Relaxed structures: Cmc21 Ca3Ti2O7(110) on Fm-3m Rb2Se(111)

1 cell of Ca3Ti2O7(110) on 2 of Rb2Se(111), with [001] along [10-1]; the film is strained by +4.0% and −2.8% in the plane and +0.1% along its normal. The learned potential PET-MAD placed the film on the substrate, for up to three pairs of terminations. DFT then relaxed up to 6 Å on each side of the interface, with the rest of the substrate held and the rest of the film rigid, and the same atoms of each slab alone.

The interface (24 Ca, 56 O, 16 Rb, 8 Se and 16 Ti atoms), relaxed in r2SCAN+rVV10:
120
Lattice="5.6517 0 0 0 9.789 0 0 0 53.76" pbc="T T F"
Rb 5.649 3.27 7.405
Rb 2.823 8.164 7.405
Se 5.649 0.01 8.577
Se 2.823 4.905 8.577
Rb 2.827 1.638 9.784
Rb 0.001 6.532 9.784
Rb 0 0 12.08
Rb 2.826 4.894 12.08
Se 2.826 1.632 13.233
Se 0 6.526 13.233
Rb 0 3.263 14.387
Rb 2.826 8.158 14.387
Rb 2.826 1.632 16.694
Rb 0 6.526 16.694
Se 0 3.263 17.848
Se 2.826 8.158 17.848
Rb 0 0 19.002
Rb 2.826 4.894 19.002
Rb 2.88 8.057 21.205
Rb 0 3.349 21.62
Se 0.091 9.71 22.25
Se 2.825 5.053 22.787
Rb 2.934 1.141 23.444
Rb 5.618 6.861 24.014
O 4.131 2.642 25.387
Ca 2.862 4.529 25.602
O 0.529 4.587 25.8
O 0.825 1.103 26.234
Ti 0.027 2.901 26.233
O 4.194 9.05 26.313
Ca 3.095 1.303 26.931
Ti 0.065 9.402 27.17
O 2.035 3.229 27.497
O 3.471 5.549 27.692
O 0.607 7.679 27.746
Ca 2.978 7.767 27.797
O 4.902 3.19 27.881
Ca 0.196 5.388 28.044
O 2.01 0.053 28.459
O 4.885 0.341 28.642
Ti 3.155 3.971 28.77
Ca 0.699 2.108 29.35
O 3.131 2.232 29.753
O 1.695 4.614 29.797
Ti 3.162 0.299 29.908
O 3.522 8.177 29.987
O 4.519 4.664 30.217
Ca 0.209 8.522 30.179
Ca 3.014 6.259 31.033
O 1.68 0.328 31.078
O 0.623 6.592 31.283
O 4.505 0.512 31.431
Ti 0.362 4.712 31.411
O 0.388 2.775 31.52
Ca 3.527 2.89 31.977
Ti 0.371 1.068 32.464
O 2.106 4.699 32.625
Ca 2.995 9.288 32.929
O 4.934 4.796 32.984
O 3.446 7.084 33.138
O 0.616 9.183 33.327
O 2.106 1.682 33.484
Ca 0.169 6.979 33.539
O 4.935 1.78 33.845
Ti 3.193 5.414 34.007
Ca 0.702 3.588 34.491
O 3.215 3.704 34.947
O 1.683 5.969 35.036
Ti 3.19 1.766 35.061
O 3.446 9.674 35.186
Ca 0.16 0.177 35.478
O 4.513 6.091 35.456
O 1.687 1.795 36.222
Ca 2.985 7.708 36.201
O 0.623 7.998 36.493
O 4.505 1.918 36.641
Ti 0.362 6.119 36.621
O 0.388 4.181 36.73
Ca 3.527 4.297 37.187
Ti 0.371 2.474 37.674
O 2.106 6.105 37.835
Ca 2.995 0.905 38.139
O 4.934 6.202 38.194
O 3.446 8.49 38.348
O 0.616 0.8 38.537
O 2.106 3.088 38.694
Ca 0.169 8.385 38.749
O 4.935 3.186 39.055
Ti 3.193 6.821 39.217
Ca 0.702 4.994 39.701
O 3.215 5.11 40.157
O 1.683 7.375 40.246
Ti 3.19 3.173 40.271
O 3.446 1.292 40.396
Ca 0.16 1.583 40.688
O 4.513 7.497 40.667
O 1.704 3.19 41.46
Ca 3 9.13 41.454
O 0.656 9.448 41.705
Ti 0.342 7.538 41.839
O 4.513 3.28 41.897
O 0.339 5.594 41.877
Ca 3.538 5.742 42.337
Ti 0.347 3.958 42.882
O 2.103 7.506 42.98
O 4.914 7.709 43.327
Ca 2.994 2.432 43.592
O 3.422 0.143 43.826
O 2.113 4.611 43.809
Ca 0.097 0.096 43.852
O 0.623 2.297 43.938
O 4.949 4.703 44.206
Ti 2.837 8.249 44.468
Ca 0.116 6.653 45.159
O 1.329 8.652 45.311
Ti 2.806 4.929 45.477
O 3.49 6.759 45.509
Ca 0.031 3.28 45.868
O 3.438 3.277 45.902
O 1.267 5.073 46.371

The strained slab of Cmc21 Ca3Ti2O7(110) alone (24 Ca, 56 O and 16 Ti atoms), relaxed in r2SCAN+rVV10:
96
Lattice="5.6517 0 0 0 9.789 0 0 0 34.56" pbc="T T F"
O 4.071 2.781 6.751
O 0.597 4.574 7.21
Ca 2.839 4.577 7.245
O 0.665 1.107 7.622
Ti 5.614 2.93 7.636
O 4.133 9.013 7.814
Ca 2.936 1.221 7.996
Ti 5.647 9.403 8.65
O 2.103 3.168 8.921
O 3.436 5.572 9.169
O 4.921 3.248 9.302
O 0.572 7.722 9.297
Ca 2.915 7.777 9.282
Ca 0.152 5.431 9.517
O 2.064 0.151 9.816
O 4.907 0.363 10.133
Ti 3.157 3.921 10.243
Ca 0.707 2.125 10.773
O 3.139 2.277 11.245
O 1.673 4.604 11.219
Ti 3.156 0.33 11.303
O 3.474 8.207 11.436
O 4.514 4.683 11.652
Ca 0.17 8.539 11.668
O 1.67 0.354 12.483
Ca 2.997 6.266 12.464
O 0.621 6.599 12.718
Ti 0.36 4.719 12.846
O 4.503 0.518 12.866
O 0.385 2.781 12.955
Ca 3.524 2.897 13.412
Ti 0.368 1.074 13.899
O 2.103 4.705 14.06
O 4.931 4.802 14.419
Ca 2.993 9.294 14.364
O 3.444 7.09 14.573
O 0.614 9.189 14.762
O 2.104 1.688 14.919
Ca 0.166 6.985 14.974
O 4.932 1.786 15.28
Ti 3.191 5.421 15.442
Ca 0.7 3.594 15.926
O 3.212 3.71 16.382
Ti 3.187 1.773 16.496
O 1.68 5.976 16.471
O 3.444 9.681 16.621
Ca 0.158 0.183 16.913
O 4.511 6.097 16.892
Ca 2.982 7.714 17.636
O 1.684 1.801 17.657
O 0.621 8.005 17.928
O 4.503 1.925 18.076
Ti 0.36 6.125 18.056
O 0.385 4.187 18.165
Ca 3.524 4.303 18.622
Ti 0.368 2.48 19.109
O 2.103 6.112 19.27
Ca 2.993 0.911 19.574
O 4.931 6.208 19.629
O 3.444 8.496 19.783
O 0.614 0.806 19.972
O 2.104 3.094 20.129
Ca 0.166 8.391 20.184
O 4.932 3.192 20.49
Ti 3.191 6.827 20.652
Ca 0.7 5.001 21.136
O 3.212 5.116 21.592
Ti 3.187 3.179 21.706
O 1.68 7.382 21.681
O 3.444 1.298 21.831
Ca 0.158 1.59 22.123
O 4.511 7.503 22.102
O 1.702 3.196 22.895
Ca 2.998 9.136 22.889
O 0.654 9.454 23.14
O 4.511 3.287 23.332
O 0.337 5.601 23.313
Ti 0.34 7.545 23.274
Ca 3.536 5.748 23.772
Ti 0.344 3.965 24.317
O 2.101 7.512 24.415
O 4.911 7.716 24.762
Ca 2.992 2.439 25.027
O 2.111 4.617 25.244
Ca 0.095 0.102 25.287
O 3.419 0.149 25.261
O 0.621 2.303 25.373
O 4.946 4.709 25.641
Ti 2.835 8.255 25.904
Ca 0.114 6.66 26.594
O 1.326 8.658 26.746
Ti 2.803 4.935 26.912
O 3.488 6.765 26.944
Ca 0.029 3.286 27.303
O 3.435 3.283 27.337
O 1.265 5.08 27.806
